Relaxed crystal structures

GeO (Pnma), relaxed in r2SCAN+D4:
{"group": "Pnma", "cell": {"a": 9.061, "b": 3.001, "c": 4.595}, "sites": [["Ge", "4c", 0.1339, 0.25, 0.2433], ["O", "4c", 0.756, 0.25, 0.5972]]}

GeS (Pca21), relaxed in r2SCAN+D4:
{"group": "Pca2_1", "cell": {"a": 5.692, "b": 5.845, "c": 5.625}, "sites": [["Ge", "4a", 0.9718, 0.2196, 0], ["S", "4a", 0.0517, 0.8183, 0.0665]]}

GeS (P21/c), relaxed in r2SCAN+D4:
{"group": "P2_1/a", "cell": {"a": 5.731, "b": 10.683, "c": 5.636, "beta": 90.59}, "sites": [["Ge", "4e", 0.8481, 0.3765, 0.8146], ["Ge", "4e", 0.418, 0.3693, 0.3123], ["S", "4e", 0.8302, 0.3474, 0.3846], ["S", "4e", 0.4341, 0.3443, 0.8853]]}

GeO (Pca21), relaxed in r2SCAN+D4:
{"group": "Pca2_1", "cell": {"a": 5.078, "b": 5.275, "c": 4.753}, "sites": [["Ge", "4a", 0.9613, 0.2191, 0], ["O", "4a", 0.1239, 0.9064, 0.1322]]}

Ge2OS (P21), relaxed in r2SCAN+D4:
{"group": "P2_1", "cell": {"a": 5.706, "b": 5.344, "c": 5.229, "beta": 99.14}, "sites": [["Ge", "2a", 1.0329, 0, 0.217], ["Ge", "2a", 0.3801, 0.1017, 0.7571], ["O", "2a", 0.0946, 0.1716, 0.9153], ["S", "2a", 0.6362, 0.1571, 0.1872]]}
